Relaxed point defects in MoSSe (Pnnm)

Each is one defect in a periodic cell, named by the atoms that it adds and removes. Nearby atoms may have rearranged, and its site needn't be the most stable one. Unless it was free, the lattice is the bulk crystal's, which may come from another functional.

One Se vacancy (Mo48S48Se47, charge -2), loosely relaxed in r2SCAN+rVV10:
143
Lattice="0 -11.1929 -9.7147 0 11.1929 -9.7147 12.8346 0 -9.7147" pbc="T T T"
Se 11.337 1.794 -25.908
Se 7.914 -1.005 -24.286
S 11.135 -0.996 -24.286
Mo 9.624 0.867 -24.288
Se 11.336 -3.805 -22.666
Mo 9.626 -1.932 -22.667
S 8.115 1.802 -22.668
Se 11.336 1.792 -22.668
Mo 9.627 3.663 -22.671
Se 7.917 4.591 -21.051
S 11.134 4.6 -21.05
Mo 9.626 6.463 -21.05
S 11.138 -6.594 -21.045
Mo 9.624 -4.734 -21.048
Se 7.912 -1.004 -21.049
S 11.135 -0.996 -21.05
Mo 3.184 -0.835 -21.04
Mo 9.622 0.865 -21.049
Se 4.905 1.034 -21.022
Se 11.337 -9.391 -19.43
Mo 9.62 -7.528 -19.43
S 8.117 -3.793 -19.43
Se 11.337 -3.806 -19.43
Mo 9.628 -1.93 -19.43
S 4.679 -1.778 -19.425
S 8.115 1.803 -19.429
Se 11.335 1.792 -19.429
Mo 3.235 2.073 -19.385
Mo 9.626 3.664 -19.429
S 4.805 3.826 -19.428
Se 11.335 7.391 -19.429
Se 7.912 -6.601 -17.809
S 11.137 -6.595 -17.816
Mo 9.624 -4.733 -17.811
Se 4.88 -4.58 -17.809
Se 7.913 -1.005 -17.809
S 11.137 -0.996 -17.81
Mo 3.183 -0.836 -17.806
Mo 9.623 0.865 -17.809
Se 4.913 1.023 -17.818
S 1.7 1.095 -17.825
Mo 3.291 4.616 -17.787
Se 7.917 4.592 -17.808
S 11.134 4.6 -17.81
Mo 9.626 6.463 -17.809
S 11.134 10.198 -17.81
Se 1.485 3.773 -16.266
S 8.115 -9.39 -16.192
Mo 9.628 -7.529 -16.194
S 4.691 -7.398 -16.198
S 8.117 -3.794 -16.192
Se 11.337 -3.805 -16.194
Mo 3.178 -3.656 -16.189
Mo 9.627 -1.932 -16.191
Se 1.476 -1.769 -16.184
S 4.686 -1.79 -16.187
S 8.116 1.802 -16.19
Se 11.337 1.792 -16.191
Mo 3.22 1.947 -16.172
Mo 9.628 3.663 -16.188
S 8.114 7.399 -16.19
Se 11.337 7.39 -16.191
Mo 9.627 9.26 -16.191
S 4.755 3.79 -16.149
Se 7.915 -6.599 -14.576
S 11.137 -6.593 -14.575
Mo 3.194 -6.471 -14.567
Mo 9.626 -4.729 -14.573
S 1.683 -4.608 -14.556
Se 4.892 -4.59 -14.574
Se 7.915 -1.005 -14.573
S 11.136 -0.996 -14.572
Mo 3.186 -0.871 -14.552
Mo 9.626 0.867 -14.571
S 1.689 0.999 -14.57
Se 7.915 4.593 -14.569
S 11.137 4.601 -14.57
Mo 3.188 4.719 -14.573
Mo 9.625 6.464 -14.572
S 1.678 6.585 -14.583
Se 4.886 6.602 -14.568
Se 4.901 0.993 -14.55
Mo 3.219 -9.235 -12.967
S 4.761 -7.406 -12.999
S 8.116 -3.794 -12.955
Se 11.337 -3.803 -12.954
Mo 9.627 -1.933 -12.953
S 8.116 1.803 -12.953
Se 11.34 1.795 -12.951
Mo 9.629 3.664 -12.951
Se 1.474 3.799 -12.965
S 8.116 7.398 -12.953
Se 1.494 -7.405 -12.866
Mo 3.199 -3.682 -12.945
Se 1.479 -1.817 -12.932
S 4.7 -1.815 -12.941
Mo 3.183 1.929 -12.94
S 4.689 3.795 -12.943
Mo 3.175 7.538 -12.949
S 4.685 9.405 -12.949
Mo 3.32 -6.547 -11.363
S 1.722 -10.085 -11.284
S 1.743 -4.723 -11.305
Se 4.932 -4.601 -11.339
Se 7.916 -1.005 -11.335
S 11.134 -0.994 -11.333
Mo 3.19 -0.879 -11.321
Mo 9.624 0.868 -11.334
S 1.675 0.982 -11.328
Se 4.89 0.998 -11.324
Se 7.912 4.592 -11.336
Mo 3.175 4.735 -11.332
S 1.667 6.603 -11.334
Se 4.879 6.613 -11.331
S 8.118 -3.795 -9.715
Mo 3.214 -3.708 -9.716
Mo 9.626 -1.932 -9.715
Se 1.495 -1.84 -9.712
S 4.7 -1.824 -9.711
S 8.114 1.801 -9.715
Mo 3.18 1.927 -9.712
Se 1.473 3.801 -9.712
S 4.683 3.798 -9.713
Mo 3.172 7.543 -9.711
Se 1.474 9.439 -9.711
S 1.74 -4.725 -8.126
Se 4.922 -4.616 -8.09
Se 7.915 -1.006 -8.095
Mo 3.189 -0.878 -8.103
Mo 9.624 0.868 -8.096
S 1.675 0.983 -8.094
Se 4.89 0.997 -8.098
Mo 3.176 4.734 -8.094
S 1.667 6.602 -8.09
Mo 3.194 -3.687 -6.482
Se 1.478 -1.818 -6.491
S 4.696 -1.819 -6.484
Mo 3.185 1.928 -6.481
Se 1.477 3.799 -6.457
Mo 3.186 -0.871 -4.871
Se 4.902 0.993 -4.869
S 1.69 1.001 -4.849
Se 1.475 -1.763 -3.236

One Mo vacancy (Mo47S48Se48, charge -4), relaxed in r2SCAN+rVV10:
143
Lattice="0 -11.1929 -9.7147 0 11.1929 -9.7147 12.8346 0 -9.7147" pbc="T T T"
Se 11.351 1.792 -25.906
Se 7.915 -1.003 -24.287
S 11.139 -0.995 -24.285
Mo 9.629 0.868 -24.287
Se 11.338 -3.802 -22.67
Mo 9.627 -1.93 -22.665
S 8.111 1.801 -22.669
Se 11.338 1.794 -22.666
Mo 9.628 3.664 -22.667
Mo 3.244 -0.88 -21.117
Se 4.999 0.928 -21.141
Mo 9.62 0.863 -21.053
S 11.147 -6.591 -21.05
Mo 9.63 -4.733 -21.049
Se 7.902 -1.001 -21.05
S 11.136 -0.994 -21.048
Se 7.906 4.592 -21.047
S 11.134 4.599 -21.048
Mo 9.627 6.463 -21.048
Se 11.358 -9.397 -19.43
Mo 9.64 -7.526 -19.43
S 8.122 -3.793 -19.43
Se 11.345 -3.802 -19.43
Mo 9.631 -1.928 -19.429
S 4.708 -1.756 -19.42
S 8.112 1.8 -19.43
Se 11.332 1.793 -19.43
Mo 9.623 3.666 -19.43
S 4.575 3.775 -19.431
Se 11.344 7.39 -19.43
Se 7.921 -6.602 -17.813
S 11.147 -6.591 -17.81
Mo 9.631 -4.733 -17.81
Se 4.923 -4.577 -17.802
Se 7.902 -1 -17.809
S 11.136 -0.993 -17.811
Se 4.929 0.948 -17.754
Mo 9.62 0.864 -17.807
Se 7.905 4.591 -17.814
S 11.133 4.599 -17.812
Mo 9.626 6.462 -17.812
S 11.148 10.197 -17.809
Mo 3.225 -0.884 -17.73
S 1.773 0.966 -17.742
S 8.125 -9.39 -16.195
Mo 9.632 -7.529 -16.193
S 4.729 -7.391 -16.175
S 8.119 -3.794 -16.193
Se 11.339 -3.802 -16.19
Mo 3.218 -3.688 -16.15
Mo 9.627 -1.929 -16.194
S 8.11 1.8 -16.191
Se 11.337 1.794 -16.193
Mo 9.626 3.663 -16.193
Se 1.525 3.763 -16.238
S 4.698 3.763 -16.249
S 8.119 7.4 -16.192
Se 11.34 7.387 -16.192
Mo 9.634 9.261 -16.192
Se 1.512 -1.824 -16.142
S 4.733 -1.835 -16.136
Mo 3.216 1.868 -16.146
Se 7.915 -6.604 -14.574
S 11.139 -6.593 -14.572
Mo 9.627 -4.731 -14.572
Se 7.915 -1.003 -14.573
S 11.139 -0.995 -14.574
Mo 9.628 0.868 -14.573
Se 7.915 4.588 -14.571
S 11.138 4.6 -14.574
Mo 3.217 4.716 -14.599
Mo 9.626 6.461 -14.573
S 1.708 6.576 -14.6
Se 4.927 6.579 -14.6
Mo 3.221 -6.477 -14.54
S 1.709 -4.62 -14.536
Se 4.929 -4.611 -14.538
Mo 3.224 -0.88 -14.525
S 1.709 0.981 -14.52
Se 4.936 0.989 -14.54
Mo 3.238 -9.322 -12.99
S 8.119 -3.793 -12.953
Se 11.341 -3.805 -12.953
Mo 9.633 -1.932 -12.953
Se 11.351 1.791 -12.953
Mo 9.632 3.664 -12.952
Se 1.516 3.81 -12.964
S 4.726 3.801 -12.965
S 8.119 7.398 -12.951
Mo 3.22 7.507 -12.986
S 4.74 9.356 -13.003
Se 1.532 -7.435 -12.9
S 4.706 -7.422 -12.891
Mo 3.219 -3.644 -12.935
Se 1.507 -1.785 -12.924
S 4.741 -1.799 -12.923
S 8.124 1.803 -12.95
Mo 3.221 1.932 -12.925
S 1.858 -10.192 -11.339
Mo 3.196 -6.399 -11.298
Se 4.924 -4.563 -11.317
S 1.694 -4.55 -11.329
Se 7.925 -1.002 -11.333
S 11.147 -0.996 -11.335
Mo 3.223 -0.85 -11.318
Mo 9.638 0.867 -11.334
S 1.708 1.009 -11.319
Se 4.934 1.017 -11.321
Se 7.921 4.59 -11.333
Mo 3.221 4.741 -11.337
S 1.716 6.608 -11.337
Se 4.923 6.615 -11.335
Se 1.425 -7.25 -9.714
S 8.119 -3.792 -9.715
Mo 3.208 -3.621 -9.711
Mo 9.636 -1.932 -9.715
Se 1.503 -1.762 -9.71
S 4.737 -1.782 -9.711
S 8.131 1.804 -9.715
Mo 3.221 1.944 -9.711
Se 1.517 3.819 -9.712
S 4.726 3.81 -9.712
Mo 3.219 7.548 -9.711
Se 1.537 9.454 -9.715
Mo 3.192 -6.403 -8.128
S 1.694 -4.551 -8.093
Se 4.922 -4.567 -8.106
Se 7.925 -1.002 -8.096
Mo 3.224 -0.85 -8.103
Mo 9.639 0.867 -8.096
S 1.709 1.009 -8.102
Se 4.936 1.016 -8.102
Mo 3.221 4.741 -8.087
S 1.716 6.607 -8.087
Mo 3.219 -3.644 -6.488
Se 1.51 -1.784 -6.495
S 4.743 -1.801 -6.501
Mo 3.224 1.933 -6.497
Se 1.518 3.809 -6.459
Mo 3.231 -0.878 -4.896
S 1.718 0.984 -4.892
Se 4.946 0.988 -4.888
Se 1.521 -1.813 -3.273

One S vacancy (Mo48S47Se48, charge -2), loosely relaxed in r2SCAN+rVV10:
143
Lattice="0 -11.1929 -9.7147 0 11.1929 -9.7147 12.8346 0 -9.7147" pbc="T T T"
Se 11.336 1.792 -25.906
Se 7.916 -1.007 -24.288
S 11.136 -0.997 -24.289
Mo 9.624 0.865 -24.287
Se 11.339 -3.803 -22.672
Mo 9.628 -1.932 -22.668
S 8.118 1.801 -22.665
Se 11.338 1.793 -22.669
Mo 9.628 3.663 -22.666
S 11.139 -0.997 -21.05
S 11.139 4.6 -21.051
S 11.138 -6.593 -21.049
Mo 9.628 -4.731 -21.049
Se 7.917 -1.003 -21.048
Mo 3.234 -0.843 -21.035
Mo 9.63 0.866 -21.047
Se 4.893 1.115 -20.966
Se 7.914 4.586 -21.045
Mo 9.624 6.459 -21.048
Se 11.337 -9.402 -19.43
Mo 9.63 -7.529 -19.429
S 8.118 -3.794 -19.43
Se 11.34 -3.804 -19.429
Mo 9.63 -1.932 -19.43
S 4.745 -1.775 -19.422
S 8.125 1.802 -19.428
Se 11.345 1.791 -19.429
Mo 9.637 3.662 -19.43
Se 11.338 7.389 -19.431
Mo 3.175 2.002 -19.3
Se 7.918 -6.602 -17.81
S 11.138 -6.593 -17.81
Mo 9.627 -4.73 -17.811
Se 4.941 -4.584 -17.799
Se 7.919 -1.003 -17.811
S 11.141 -0.998 -17.81
Mo 3.235 -0.848 -17.795
Mo 9.632 0.866 -17.808
S 1.682 0.985 -17.797
Se 4.947 1.08 -17.788
Mo 3.19 4.587 -17.845
Se 7.918 4.586 -17.815
S 11.141 4.6 -17.81
Mo 9.627 6.46 -17.812
S 11.137 10.195 -17.811
S 8.116 -9.39 -16.191
Mo 9.629 -7.529 -16.19
S 4.734 -7.397 -16.171
S 8.119 -3.793 -16.192
Se 11.34 -3.805 -16.192
Mo 3.23 -3.655 -16.183
Mo 9.631 -1.932 -16.191
Se 1.528 -1.785 -16.182
S 4.741 -1.788 -16.176
S 8.119 1.801 -16.192
Se 11.343 1.792 -16.19
Mo 3.203 1.92 -16.175
Mo 9.631 3.661 -16.194
Se 1.495 3.803 -16.185
S 4.735 3.755 -16.233
S 8.115 7.397 -16.195
Se 11.339 7.389 -16.193
Mo 9.627 9.257 -16.192
Se 7.915 -6.603 -14.57
S 11.137 -6.593 -14.571
Mo 3.207 -6.455 -14.569
Mo 9.625 -4.732 -14.572
S 1.709 -4.59 -14.572
Se 4.922 -4.593 -14.551
Se 7.919 -1.005 -14.572
S 11.139 -0.997 -14.571
Mo 3.23 -0.865 -14.552
Mo 9.628 0.866 -14.574
Se 4.925 1.008 -14.56
Se 7.918 4.589 -14.576
S 11.137 4.602 -14.575
Mo 3.232 4.721 -14.578
Mo 9.624 6.463 -14.576
S 1.734 6.59 -14.58
Se 4.941 6.592 -14.596
S 1.709 0.991 -14.544
Se 1.472 -7.39 -12.974
S 8.117 -3.795 -12.952
Se 11.337 -3.805 -12.953
Mo 9.63 -1.933 -12.952
S 8.119 1.803 -12.954
Se 11.339 1.792 -12.952
Mo 9.63 3.665 -12.955
S 4.742 3.789 -12.957
S 8.118 7.398 -12.954
Mo 3.242 7.536 -12.957
Mo 3.206 -9.233 -12.939
S 4.678 -7.363 -12.88
Mo 3.209 -3.662 -12.94
Se 1.516 -1.788 -12.942
S 4.735 -1.814 -12.931
Mo 3.227 1.929 -12.934
Se 1.527 3.808 -12.949
S 4.748 9.415 -12.949
S 1.728 -10.166 -11.284
Mo 3.095 -6.422 -11.333
Se 4.908 -4.671 -11.303
S 1.658 -4.571 -11.347
Se 7.917 -1.007 -11.334
S 11.138 -0.997 -11.333
Mo 3.226 -0.867 -11.319
Mo 9.625 0.863 -11.335
S 1.717 0.996 -11.317
Se 4.936 0.998 -11.32
Se 7.919 4.591 -11.334
Mo 3.24 4.735 -11.332
S 1.736 6.605 -11.336
Se 4.946 6.61 -11.337
Se 1.45 -7.396 -9.732
S 8.115 -3.798 -9.715
Mo 3.199 -3.685 -9.741
Mo 9.627 -1.935 -9.715
Se 1.514 -1.799 -9.706
S 4.727 -1.833 -9.71
S 8.118 1.802 -9.716
Mo 3.231 1.932 -9.706
Se 1.531 3.81 -9.713
S 4.743 3.795 -9.709
Mo 3.242 7.539 -9.711
Se 1.539 9.416 -9.71
Se 4.894 -4.715 -8.154
S 1.723 -4.659 -8.102
Se 7.915 -1.007 -8.097
Mo 3.232 -0.871 -8.097
Mo 9.625 0.864 -8.095
S 1.722 0.993 -8.089
Se 4.937 1.001 -8.086
Mo 3.236 4.734 -8.091
S 1.73 6.603 -8.095
Mo 3.228 -3.687 -6.493
Se 1.529 -1.812 -6.481
S 4.745 -1.824 -6.492
Mo 3.227 1.93 -6.47
Se 1.52 3.806 -6.481
Mo 3.239 -0.868 -4.865
S 1.721 0.992 -4.851
Se 4.925 1.019 -4.831
Se 1.537 -1.779 -3.232

One Mo vacancy (Mo47S48Se48, charge -3, atomic moments summing to 0.8 μB), relaxed in r2SCAN+rVV10:
143
Lattice="0 -11.1929 -9.7147 0 11.1929 -9.7147 12.8346 0 -9.7147" pbc="T T T"
Se 11.349 1.793 -25.905
Se 7.918 -1.003 -24.286
S 11.14 -0.995 -24.285
Mo 9.629 0.868 -24.286
Se 11.339 -3.802 -22.669
Mo 9.628 -1.93 -22.665
S 8.115 1.802 -22.668
Se 11.339 1.795 -22.666
Mo 9.63 3.665 -22.667
S 11.144 -6.592 -21.051
Mo 3.241 -0.862 -21.089
Mo 9.623 0.865 -21.051
Se 4.986 0.956 -21.099
Mo 9.63 -4.732 -21.049
Se 7.908 -1.001 -21.048
S 11.137 -0.994 -21.049
Se 7.91 4.591 -21.047
S 11.136 4.6 -21.048
Mo 9.628 6.462 -21.048
Se 11.355 -9.397 -19.43
Mo 9.639 -7.526 -19.43
S 8.123 -3.793 -19.43
Se 11.344 -3.803 -19.43
Mo 9.633 -1.929 -19.429
S 4.721 -1.771 -19.423
S 8.115 1.8 -19.429
Se 11.334 1.793 -19.429
Mo 9.625 3.665 -19.43
S 4.602 3.798 -19.423
Se 11.342 7.39 -19.429
Se 7.922 -6.602 -17.812
S 11.144 -6.592 -17.809
Mo 9.631 -4.732 -17.81
Se 4.923 -4.577 -17.804
Se 7.908 -1.002 -17.81
S 11.138 -0.994 -17.81
Mo 3.232 -0.891 -17.757
Mo 9.623 0.864 -17.808
Se 7.908 4.591 -17.814
S 11.135 4.599 -17.812
Mo 9.627 6.462 -17.811
S 11.147 10.197 -17.809
Se 4.942 0.95 -17.74
S 1.76 0.969 -17.729
Se 1.539 3.756 -16.26
S 4.684 3.757 -16.267
S 8.125 -9.39 -16.194
Mo 9.632 -7.529 -16.192
S 4.729 -7.388 -16.18
S 8.121 -3.794 -16.193
Se 11.34 -3.802 -16.19
Mo 3.217 -3.685 -16.156
Mo 9.63 -1.93 -16.193
Se 1.518 -1.817 -16.15
S 8.114 1.801 -16.191
Se 11.338 1.794 -16.192
Mo 9.628 3.664 -16.193
S 8.12 7.4 -16.192
Se 11.34 7.387 -16.191
Mo 9.634 9.262 -16.191
S 4.73 -1.831 -16.146
Mo 3.215 1.829 -16.148
Se 7.918 -6.603 -14.573
S 11.14 -6.593 -14.573
Mo 9.628 -4.731 -14.572
Se 7.918 -1.004 -14.573
S 11.14 -0.994 -14.573
Mo 9.629 0.867 -14.572
Se 7.917 4.589 -14.573
S 11.138 4.6 -14.573
Mo 3.218 4.718 -14.603
Mo 9.627 6.462 -14.572
S 1.709 6.578 -14.596
Se 4.927 6.582 -14.597
Mo 3.221 -6.473 -14.546
S 1.711 -4.613 -14.54
Se 4.93 -4.607 -14.544
Mo 3.228 -0.877 -14.524
S 1.708 0.975 -14.51
Se 4.943 0.986 -14.529
Mo 3.233 -9.304 -12.96
S 8.121 -3.793 -12.953
Se 11.341 -3.804 -12.953
Mo 9.634 -1.931 -12.953
Se 11.349 1.792 -12.953
Mo 9.632 3.664 -12.953
Se 1.515 3.811 -12.97
S 4.726 3.804 -12.969
S 8.119 7.399 -12.951
Mo 3.22 7.511 -12.979
S 4.735 9.368 -12.984
Se 1.521 -7.418 -12.911
S 4.712 -7.413 -12.902
Mo 3.222 -3.642 -12.938
Se 1.51 -1.785 -12.924
S 4.744 -1.798 -12.922
S 8.124 1.802 -12.95
Mo 3.223 1.937 -12.925
S 1.84 -10.174 -11.31
Mo 3.197 -6.411 -11.318
Se 4.921 -4.565 -11.317
S 1.702 -4.55 -11.33
Se 7.925 -1.002 -11.333
S 11.146 -0.995 -11.335
Mo 3.226 -0.847 -11.317
Mo 9.637 0.867 -11.333
S 1.711 1.013 -11.315
Se 4.934 1.022 -11.315
Se 7.922 4.591 -11.333
Mo 3.22 4.741 -11.341
S 1.714 6.606 -11.34
Se 4.924 6.613 -11.338
Se 1.424 -7.234 -9.708
S 8.12 -3.792 -9.715
Mo 3.211 -3.614 -9.706
Mo 9.636 -1.931 -9.715
Se 1.506 -1.755 -9.707
S 4.738 -1.774 -9.707
S 8.129 1.804 -9.714
Mo 3.221 1.949 -9.706
Se 1.515 3.821 -9.714
S 4.726 3.814 -9.713
Mo 3.218 7.545 -9.716
Se 1.529 9.445 -9.711
Mo 3.194 -6.377 -8.163
S 1.692 -4.529 -8.09
Se 4.928 -4.547 -8.102
Se 7.926 -1.002 -8.096
Mo 3.225 -0.842 -8.096
Mo 9.638 0.867 -8.096
S 1.709 1.014 -8.094
Se 4.936 1.023 -8.094
Mo 3.22 4.744 -8.089
S 1.714 6.608 -8.09
Mo 3.219 -3.638 -6.478
Se 1.512 -1.774 -6.483
S 4.74 -1.789 -6.487
Mo 3.224 1.941 -6.489
Se 1.515 3.812 -6.462
Mo 3.229 -0.867 -4.879
S 1.72 0.996 -4.875
Se 4.939 1.002 -4.87
Se 1.522 -1.804 -3.256
